Relaxed structures: Pm-3m Pd3Sn(100) on Fm-3m CaS(100)

5 cells of Pd3Sn(100) on 5 of CaS(100), with [01-2] along [01-3]; the film is strained by +0.7% and +0.7% in the plane and −0.7% along its normal. The learned potential PET-MAD placed the film on the substrate, for up to three pairs of terminations. DFT then relaxed up to 6 Å on each side of the interface, with the rest of the substrate held and the rest of the film rigid, and the same atoms of each slab alone.

The interface (35 Ca, 45 Pd, 35 S and 15 Sn atoms), relaxed in r2SCAN+rVV10:
130
Lattice="4.0193 8.0386 0 -8.0386 4.0193 0 0 0 43.2" pbc="T T F"
S -2.006 2.008 6.975
S -6.026 6.027 6.975
S -2.006 6.027 6.975
S 2.013 6.027 6.975
S -2.006 10.046 6.975
Ca -4.016 4.017 7.056
Ca 0.003 4.017 7.056
Ca -4.016 8.036 7.056
Ca 0.003 8.036 7.056
Ca -4.016 12.055 7.056
S 0 -0.001 9.85
Ca -2.007 2.009 9.815
S -4.019 4.019 9.85
S 0 4.019 9.85
Ca -6.027 6.028 9.815
Ca -2.007 6.028 9.815
Ca 2.012 6.028 9.815
S -4.019 8.038 9.85
S 0 8.038 9.85
Ca -2.007 10.047 9.815
Ca 0 0 12.672
S -2.01 2.01 12.672
Ca -4.019 4.019 12.672
Ca 0 4.019 12.672
S -6.029 6.029 12.672
S -2.01 6.029 12.672
S 2.01 6.029 12.672
Ca -4.019 8.039 12.672
Ca 0 8.039 12.672
S -2.01 10.048 12.672
S 0 0 15.514
Ca -2.01 2.01 15.514
S -4.019 4.019 15.514
S 0 4.019 15.514
Ca -6.029 6.029 15.514
Ca -2.01 6.029 15.514
Ca 2.01 6.029 15.514
S -4.019 8.039 15.514
S 0 8.039 15.514
Ca -2.01 10.048 15.514
Ca 0 0 18.357
S -2.01 2.01 18.357
Ca -4.019 4.019 18.357
Ca 0 4.019 18.357
S -6.029 6.029 18.357
S -2.01 6.029 18.357
S 2.01 6.029 18.357
Ca -4.019 8.039 18.357
Ca 0 8.039 18.357
S -2.01 10.048 18.357
Ca -6.034 6.031 21.123
Ca -2.015 2.019 21.216
S -4.02 4.009 21.178
S -0.01 4.037 21.169
Ca -2.011 6.027 21.224
Ca 2.008 6.039 21.2
S -4.012 8.038 21.171
S -0.009 8.046 21.236
S 4.006 8.042 21.165
Ca -2.022 10.045 21.218
S -6.037 6.025 23.834
Ca 0.006 0.055 23.964
Ca -4.1 4.026 23.984
Ca 0.082 4.023 23.972
Ca -4.07 7.995 23.971
S -2.025 2.055 24.132
S 2.041 6.075 24.051
Ca -0.008 8.047 24.1
S -2.08 10.026 24.133
S -2.005 5.998 24.179
Pd -6.126 6.155 26.236
Pd -0.93 2.517 26.278
Pd 2.249 4.987 26.306
Pd -3.294 5.746 26.282
Pd -6.423 3.319 26.36
Pd -2.801 8.604 26.436
Pd -0.516 5.424 26.466
Pd 2.664 7.737 26.465
Pd -3.682 2.865 26.567
Pd -0.079 8.165 26.875
Sn -4.585 7.394 28.134
Sn 0.395 0.91 28.168
Pd 0.639 3.66 28.313
Sn -2.083 4.155 28.292
Pd -4.835 4.649 28.347
Sn 1.161 6.435 28.399
Sn -1.344 9.87 28.436
Pd -4.106 10.166 28.374
Pd -2.317 1.367 28.474
Pd -1.878 6.916 28.451
Pd -3.705 2.934 30.332
Pd -6.527 3.405 30.316
Pd 2.331 4.885 30.309
Pd -0.483 5.356 30.326
Pd -6.117 6.161 30.305
Pd -0.086 8.158 30.281
Pd -0.867 2.558 30.398
Pd -3.318 5.732 30.403
Pd 2.733 7.732 30.363
Pd -2.908 8.588 30.364
Sn 0.317 0.928 32.273
Pd -2.499 1.332 32.31
Pd 0.717 3.744 32.31
Sn -2.094 4.144 32.273
Pd -4.91 4.547 32.31
Sn 1.121 6.555 32.273
Pd -1.695 6.959 32.31
Sn -4.506 7.359 32.273
Sn -1.29 9.771 32.273
Pd -4.106 10.174 32.31
Pd -0.885 2.538 34.282
Pd -3.698 2.942 34.284
Pd -6.512 3.342 34.282
Pd 2.33 4.95 34.282
Pd -0.483 5.354 34.284
Pd -3.297 5.753 34.282
Pd -6.11 6.158 34.284
Pd 2.733 7.766 34.284
Pd -0.081 8.165 34.282
Pd -2.894 8.569 34.284
Sn 0.322 0.93 36.194
Pd -2.492 1.333 36.226
Pd 0.724 3.745 36.226
Sn -2.09 4.145 36.194
Pd -4.904 4.549 36.226
Sn 1.125 6.557 36.194
Pd -1.688 6.96 36.226
Sn -4.502 7.361 36.194
Sn -1.286 9.773 36.194
Pd -4.1 10.176 36.226

The strained slab of Pm-3m Pd3Sn(100) alone (45 Pd and 15 Sn atoms), relaxed in r2SCAN+rVV10:
60
Lattice="4.0193 8.0386 0 -8.0386 4.0193 0 0 0 23.04" pbc="T T F"
Pd -0.897 2.539 6.648
Pd -3.711 2.942 6.648
Pd -6.524 3.343 6.648
Pd 2.318 4.951 6.648
Pd -0.496 5.353 6.648
Pd -3.309 5.755 6.648
Pd -6.122 6.157 6.648
Pd 2.72 7.765 6.648
Pd -0.093 8.166 6.648
Pd -2.907 8.569 6.648
Sn 0.308 0.932 8.456
Sn -2.103 4.147 8.456
Sn 1.112 6.559 8.456
Sn -4.515 7.363 8.456
Sn -1.299 9.774 8.456
Pd -2.506 1.334 8.568
Pd 0.71 3.746 8.568
Pd -4.917 4.55 8.568
Pd -1.702 6.961 8.568
Pd -4.113 10.177 8.568
Pd -0.898 2.54 10.507
Pd -3.712 2.942 10.507
Pd -6.525 3.344 10.507
Pd 2.317 4.951 10.507
Pd -0.497 5.354 10.507
Pd -3.31 5.755 10.507
Pd -6.123 6.158 10.507
Pd 2.719 7.766 10.507
Pd -0.094 8.167 10.507
Pd -2.908 8.569 10.507
Sn 0.309 0.931 12.434
Sn -2.103 4.147 12.434
Sn 1.112 6.558 12.434
Sn -4.514 7.362 12.434
Sn -1.299 9.774 12.434
Pd -2.507 1.335 12.471
Pd 0.708 3.747 12.471
Pd -4.919 4.551 12.471
Pd -1.704 6.962 12.471
Pd -4.115 10.178 12.471
Pd -0.894 2.541 14.443
Pd -3.707 2.946 14.445
Pd -6.521 3.345 14.443
Pd 2.321 4.953 14.443
Pd -0.492 5.357 14.445
Pd -3.306 5.757 14.443
Pd -6.119 6.161 14.445
Pd 2.724 7.769 14.445
Pd -0.09 8.168 14.443
Pd -2.903 8.573 14.445
Sn 0.313 0.933 16.355
Pd -2.501 1.337 16.387
Pd 0.715 3.748 16.387
Sn -2.099 4.149 16.355
Pd -4.912 4.552 16.387
Sn 1.117 6.56 16.355
Pd -1.697 6.964 16.387
Sn -4.51 7.364 16.355
Sn -1.295 9.776 16.355
Pd -4.108 10.179 16.387

The interface (35 Ca, 45 Pd, 35 S and 15 Sn atoms), relaxed in r2SCAN+rVV10:
130
Lattice="4.0193 8.0386 0 -8.0386 4.0193 0 0 0 43.2" pbc="T T F"
S -2.006 2.008 6.809
S -6.026 6.027 6.809
S -2.006 6.027 6.809
S 2.013 6.027 6.809
S -2.006 10.046 6.809
Ca -4.016 4.017 6.891
Ca 0.003 4.017 6.891
Ca -4.016 8.036 6.891
Ca 0.003 8.036 6.891
Ca -4.016 12.055 6.891
Ca -2.007 2.009 9.649
Ca -6.027 6.028 9.649
Ca -2.007 6.028 9.649
Ca 2.012 6.028 9.649
Ca -2.007 10.047 9.649
S 0 -0.001 9.684
S -4.019 4.019 9.684
S 0 4.019 9.684
S -4.019 8.038 9.684
S 0 8.038 9.684
Ca 0 0 12.507
S -2.01 2.01 12.507
Ca -4.019 4.019 12.507
Ca 0 4.019 12.507
S -6.029 6.029 12.507
S -2.01 6.029 12.507
S 2.01 6.029 12.507
Ca -4.019 8.039 12.507
Ca 0 8.039 12.507
S -2.01 10.048 12.507
S 0 0 15.349
Ca -2.01 2.01 15.349
S -4.019 4.019 15.349
S 0 4.019 15.349
Ca -6.029 6.029 15.349
Ca -2.01 6.029 15.349
Ca 2.01 6.029 15.349
S -4.019 8.039 15.349
S 0 8.039 15.349
Ca -2.01 10.048 15.349
Ca 0 0 18.191
S -2.01 2.01 18.191
Ca -4.019 4.019 18.191
Ca 0 4.019 18.191
S -6.029 6.029 18.191
S -2.01 6.029 18.191
S 2.01 6.029 18.191
Ca -4.019 8.039 18.191
Ca 0 8.039 18.191
S -2.01 10.048 18.191
Ca -2.012 2.003 21.047
S -8.027 4.027 21.005
S -0.014 4.01 21.006
Ca -6.03 6.034 21.047
Ca -2.005 6.027 21.047
Ca 2.008 6.028 20.957
S -4.012 8.025 21.006
S -0.01 8.05 21.005
Ca -2.017 10.048 21.047
S -4.021 4.019 21.1
S 2.008 6.027 23.676
Ca 0.007 4.05 23.806
Ca -4.054 8.045 23.806
Ca 0.03 8.028 23.805
Ca -4.03 12.024 23.805
S -1.983 1.937 23.927
S -6.061 6.098 23.928
S -1.942 6.056 23.928
S -2.083 10.016 23.927
Ca -4.022 4.017 23.976
Pd -1.633 0.82 26.436
Pd -0.84 6.4 26.432
Pd -6.418 7.196 26.433
Pd -3.196 9.65 26.438
Sn 2.003 6.017 26.604
Sn -1.231 3.598 26.842
Pd -4.026 4.008 26.834
Sn -6.823 4.416 26.844
Sn -3.618 6.803 26.843
Sn -0.416 9.249 26.843
Pd 0.433 4.821 28.512
Pd 3.571 7.212 28.514
Pd 0.806 7.585 28.513
Pd -4.841 8.466 28.515
Pd -0.007 1.998 28.6
Pd -2.017 8.026 28.601
Pd -2.799 2.36 28.667
Pd -2.38 5.234 28.667
Pd -5.254 5.653 28.668
Pd -1.654 10.818 28.667
Pd 1.592 3.251 30.518
Pd -0.762 6.425 30.518
Pd 2.412 8.782 30.518
Pd -3.27 9.627 30.519
Pd -4.026 4.006 30.554
Sn -1.198 3.61 30.669
Sn -6.857 4.404 30.669
Sn 2.002 6.016 30.653
Sn -3.63 6.836 30.669
Sn -0.405 9.215 30.669
Pd -0.007 1.998 32.549
Pd -2.419 5.213 32.549
Pd 0.797 7.625 32.549
Pd -4.83 8.429 32.549
Pd -1.615 10.841 32.549
Pd -2.821 2.398 32.55
Pd 0.394 4.81 32.55
Pd -5.233 5.613 32.55
Pd 3.609 7.221 32.55
Pd -2.018 8.025 32.55
Pd -4.023 4.008 34.491
Pd -0.808 6.42 34.491
Pd -6.435 7.223 34.491
Pd 2.407 8.831 34.491
Pd -3.22 9.635 34.491
Sn -1.211 3.603 34.57
Sn -6.838 4.407 34.57
Sn 2.004 6.015 34.57
Sn -3.623 6.819 34.57
Sn -0.407 9.23 34.57
Pd -0.001 1.996 36.395
Pd -2.818 2.398 36.395
Pd 0.397 4.809 36.395
Pd -2.413 5.212 36.395
Pd -5.23 5.613 36.395
Pd 0.803 7.623 36.395
Pd -2.014 8.025 36.395
Pd -4.824 8.427 36.395
Pd -1.609 10.839 36.395
Pd -4.426 11.24 36.395

The strained slab of Pm-3m Pd3Sn(100) alone (45 Pd and 15 Sn atoms), relaxed in r2SCAN+rVV10:
60
Lattice="4.0193 8.0386 0 -8.0386 4.0193 0 0 0 23.04" pbc="T T F"
Pd 1.601 3.203 6.631
Pd -4.024 4.005 6.631
Pd -0.81 6.416 6.631
Pd 2.405 8.829 6.631
Pd -3.223 9.632 6.63
Sn -1.212 3.604 6.745
Sn -6.84 4.407 6.744
Sn 2.003 6.015 6.745
Sn -3.624 6.819 6.745
Sn -0.408 9.23 6.745
Pd -0.007 1.996 8.598
Pd -2.82 2.397 8.598
Pd 0.395 4.809 8.599
Pd -2.418 5.211 8.599
Pd -5.232 5.613 8.597
Pd 3.611 7.221 8.597
Pd 0.797 7.623 8.597
Pd -2.016 8.025 8.597
Pd -4.83 8.426 8.598
Pd -1.614 10.838 8.597
Pd -4.027 4.005 10.524
Pd -0.81 6.417 10.524
Pd -6.437 7.22 10.524
Pd 2.405 8.828 10.524
Pd -3.222 9.632 10.524
Sn -1.213 3.603 10.662
Sn -6.84 4.407 10.662
Sn 2.002 6.015 10.662
Sn -3.625 6.819 10.662
Sn -0.409 9.23 10.662
Pd -0.007 1.997 12.544
Pd -2.821 2.397 12.546
Pd 0.394 4.808 12.546
Pd -2.419 5.212 12.544
Pd -5.233 5.612 12.546
Pd 3.61 7.22 12.546
Pd 0.797 7.624 12.544
Pd -2.017 8.024 12.546
Pd -4.83 8.427 12.544
Pd -1.615 10.839 12.544
Pd -4.023 4.006 14.486
Pd -0.808 6.418 14.486
Pd -6.435 7.222 14.486
Pd 2.408 8.83 14.486
Pd -3.219 9.633 14.486
Sn -1.211 3.602 14.565
Sn -6.838 4.406 14.565
Sn 2.004 6.013 14.565
Sn -3.623 6.817 14.565
Sn -0.407 9.229 14.565
Pd -0.001 1.995 16.39
Pd -2.818 2.396 16.39
Pd 0.397 4.808 16.39
Pd -2.412 5.21 16.39
Pd -5.23 5.612 16.39
Pd 0.803 7.622 16.39
Pd -2.014 8.023 16.39
Pd -4.824 8.425 16.39
Pd -1.608 10.837 16.39
Pd -4.426 11.239 16.39
